Relaxed structures from a DFT study of Ti substituting for Si at the Σ11 (113)[1-10] symmetric tilt grain boundary in fluorite CoSi2

They can include metastable forms and reference structures, such as a clean host or a free molecule. Learned potentials proposed many of the starting structures, and made any amorphous part.

A bicrystal and its third vector (Co60Si119Ti), relaxed in r2SCAN:
180
Lattice="9.3966 6.233 0.0037 -5.638 6.233 0.0041 -0.0006 0.0152 24.1969" pbc="T T T"
Si -1.752 3.028 0.034
Si 1.755 2.997 0.038
Si 3.635 9.23 0.04
Si 0.127 9.261 0.04
Si -3.772 4.722 1.102
Si 3.747 4.721 1.104
Si 0.014 4.785 1.13
Si 1.893 11.017 1.138
Si -1.888 6.444 1.388
Si 5.629 6.443 1.386
Si 0.01 0.155 1.486
Si 1.891 6.387 1.494
Co -1.871 4.111 2.028
Co 5.647 4.11 2.032
Co 1.872 4.047 2.054
Co 3.751 10.28 2.055
Si 1.883 1.769 2.294
Si -0.001 8.034 2.292
Si 3.763 8.002 2.295
Si 7.516 8.033 2.288
Si -0.01 3.492 3.286
Si 3.771 3.49 3.276
Si 1.87 9.724 3.296
Si 5.65 9.721 3.276
Co -0.003 1.214 3.48
Co -1.873 7.443 3.459
Co 1.878 7.447 3.488
Co 5.644 7.442 3.456
Si 1.877 5.194 4.049
Si 3.757 11.428 4.049
Si -1.879 5.202 4.051
Si 5.64 5.201 4.056
Si -3.751 6.878 4.729
Si 3.767 6.88 4.727
Si 7.513 6.892 4.749
Si -0.003 6.891 4.751
Co -3.758 4.627 5.245
Co -0.003 4.635 5.256
Co 3.759 4.628 5.251
Co 1.88 10.868 5.265
Si -0.008 2.33 5.552
Si -1.875 8.556 5.554
Si 1.874 8.562 5.56
Si 5.642 8.555 5.551
Si -1.881 4.059 6.438
Si 1.879 4.054 6.431
Si 5.638 4.06 6.442
Si 3.761 10.286 6.434
Co 1.877 1.744 6.727
Co 3.758 7.977 6.732
Co -0.001 7.995 6.772
Co 7.515 7.995 6.772
Si -3.77 5.736 7.24
Si 0.004 5.739 7.248
Si 3.749 5.736 7.247
Si 7.526 5.739 7.252
Si 0.005 1.193 7.954
Si -1.887 7.424 7.957
Si 1.883 7.427 7.964
Si 5.631 7.425 7.962
Co -1.886 5.188 8.496
Co 1.876 5.179 8.506
Co 5.639 5.188 8.501
Co 3.76 11.409 8.512
Si -1.885 2.901 8.739
Si 1.885 2.861 8.673
Si -0.006 9.131 8.745
Si 3.762 9.092 8.679
Si -3.68 4.604 9.698
Si -0.076 4.631 9.678
Si 3.837 4.607 9.69
Si 1.807 10.862 9.689
Co 0.034 2.348 9.995
Co -1.909 8.519 10.01
Co 5.611 8.529 10.016
Co 1.905 8.58 10.01
Si -0.017 0.068 10.481
Si 1.857 6.3 10.489
Si -1.877 6.156 10.596
Si 5.651 6.169 10.593
Co 1.88 4.02 10.766
Co 3.758 10.247 10.776
Si 1.88 1.567 10.968
Si 3.757 7.798 10.972
Si 0.001 7.952 10.965
Si 7.528 7.961 10.954
Co -3.83 5.595 12.041
Co 3.709 5.599 12.006
Co 0.058 5.654 11.981
Co 7.611 5.67 11.998
Si 3.676 3.196 12.084
Si 0.116 3.261 12.126
Si 2.005 9.5 12.139
Si 5.508 9.46 12.125
Si 1.862 1.458 13.235
Si 3.75 7.667 13.248
Si 0.014 7.76 13.206
Si 7.532 7.779 13.189
Si -1.875 6.02 13.447
Si 5.703 6.061 13.452
Si 1.824 6.121 13.572
Si 3.745 12.335 13.579
Co -0.002 2.204 14.146
Co -1.886 8.315 14.143
Co 1.893 8.449 14.148
Co 5.637 8.396 14.123
Ti 3.753 4.477 14.35
Si -3.759 4.465 14.372
Si -0.019 4.478 14.406
Si 1.891 10.715 14.412
Si -1.893 2.776 15.374
Si 1.885 2.779 15.385
Si -0.007 9.014 15.378
Si 3.775 9.002 15.385
Co -1.9 5.056 15.556
Co 1.834 5.071 15.611
Co 5.669 5.075 15.576
Co 3.776 11.287 15.586
Si 0.003 1.079 16.149
Si -1.881 7.299 16.18
Si 1.871 7.32 16.164
Si 5.642 7.311 16.162
Si 3.757 5.624 16.838
Si 7.536 5.636 16.849
Si -3.756 5.615 16.86
Si -0.035 5.638 16.852
Co 1.878 1.641 17.37
Co -0.009 7.894 17.373
Co 3.758 7.882 17.371
Co 7.525 7.889 17.361
Si 1.873 3.95 17.669
Si -1.885 3.953 17.655
Si 5.642 3.964 17.66
Si 3.766 10.18 17.663
Si 0.002 2.227 18.545
Si 1.878 8.459 18.55
Si -1.887 8.457 18.559
Si 5.64 8.452 18.552
Co -0.009 4.532 18.849
Co -3.756 4.517 18.88
Co 3.759 4.521 18.873
Co 1.887 10.767 18.853
Si -3.767 6.774 19.37
Si 0.011 6.776 19.363
Si 3.751 6.775 19.36
Si 7.525 6.776 19.356
Si -1.879 5.089 20.072
Si 1.872 5.086 20.067
Si 5.646 5.086 20.069
Si 3.759 11.32 20.07
Co -0.003 1.1 20.617
Co -1.876 7.326 20.62
Co 1.883 7.334 20.625
Co 5.64 7.322 20.614
Si -0.01 3.416 20.791
Si 1.874 9.649 20.795
Si 3.765 3.384 20.852
Si 5.645 9.612 20.855
Si 1.948 1.655 21.788
Si -0.078 7.911 21.812
Si 3.831 7.888 21.792
Si 7.438 7.909 21.81
Co 1.849 3.938 22.112
Co -1.854 3.99 22.126
Co 5.665 3.991 22.126
Co 3.729 10.17 22.114
Si 1.904 6.216 22.599
Si 3.782 12.45 22.6
Si -1.891 6.358 22.722
Si 5.627 6.358 22.718
Co -0.004 2.258 22.886
Co 1.877 8.492 22.891
Si -3.765 4.556 23.067
Si 3.752 4.556 23.07
Si 0 4.725 23.063
Si 1.879 10.958 23.071
Co -3.833 6.857 24.126
Co 3.685 6.857 24.122
Co 0.06 6.919 24.175
Co 7.575 6.917 24.173

A bicrystal and its third vector (Co30Si59Ti), relaxed in r2SCAN:
90
Lattice="7.5173 0 -0.0013 1.8793 6.233 0.0079 -0.004 0.0319 24.2292" pbc="T T T"
Si 1.756 2.999 0.046
Si 5.764 3.029 0.045
Si 3.743 4.723 1.113
Si 7.529 4.785 1.142
Si 3.749 0.212 1.392
Si 7.526 0.156 1.496
Co 5.644 4.111 2.039
Co 1.869 4.048 2.062
Si 1.881 1.77 2.302
Si 5.635 1.801 2.296
Si 3.768 3.49 3.284
Si 7.505 3.492 3.298
Co 3.762 1.211 3.462
Co 7.513 1.216 3.49
Si 1.875 5.197 4.057
Si 5.637 5.202 4.064
Si 1.885 0.647 4.733
Si 5.633 0.66 4.755
Co 3.756 4.629 5.258
Co 7.515 4.637 5.267
Si 3.761 2.323 5.559
Si 7.51 2.33 5.564
Si 1.878 4.052 6.44
Si 5.636 4.057 6.447
Co 1.876 1.743 6.738
Co 5.636 1.76 6.778
Si 3.747 5.735 7.254
Si 7.524 5.737 7.259
Si 3.751 1.191 7.966
Si 7.52 1.194 7.97
Co 1.877 5.176 8.52
Co 5.635 5.187 8.503
Si 1.883 2.858 8.684
Si 5.632 2.901 8.75
Si 3.837 4.609 9.701
Si 7.44 4.637 9.695
Co 3.728 2.295 10.018
Co 7.548 2.354 10.012
Si 7.502 0.073 10.491
Si 5.643 6.171 10.592
Co 1.877 4.013 10.776
Si 1.879 1.577 10.995
Si 5.643 1.728 10.966
Co 3.697 5.598 12.007
Co 7.596 5.668 11.974
Si 3.668 3.205 12.104
Si 7.631 3.271 12.146
Si 5.65 1.544 13.209
Si 1.865 1.421 13.275
Si 5.701 6.043 13.435
Si 9.337 6.127 13.578
Co 3.757 2.109 14.155
Co 7.518 2.215 14.161
Ti 3.753 4.497 14.377
Si 7.511 4.474 14.437
Si 1.887 2.79 15.4
Si 5.627 2.797 15.399
Co 1.838 5.091 15.633
Co 5.662 5.09 15.605
Si 3.758 1.096 16.207
Si 7.506 1.113 16.186
Si 3.753 5.652 16.875
Si 7.507 5.679 16.914
Co 1.872 1.68 17.404
Co 5.634 1.7 17.406
Si 1.868 3.981 17.7
Si 5.637 3.994 17.694
Si 3.747 2.259 18.587
Si 7.516 2.262 18.587
Co 3.753 4.556 18.909
Co 7.511 4.567 18.9
Si 1.863 0.579 19.4
Si 5.641 0.579 19.396
Si 1.872 5.12 20.108
Si 5.633 5.123 20.112
Co 3.752 1.126 20.65
Co 7.511 1.134 20.662
Si 7.501 3.449 20.835
Si 3.757 3.417 20.888
Si 1.942 1.689 21.828
Si 5.552 1.711 21.844
Co 1.841 3.971 22.152
Co 5.655 4.025 22.167
Si 1.895 6.251 22.638
Si 3.74 0.159 22.754
Co 7.506 2.293 22.928
Si 3.744 4.589 23.11
Si 7.509 4.759 23.106
Co 1.798 0.659 24.159
Co 5.689 0.719 24.211
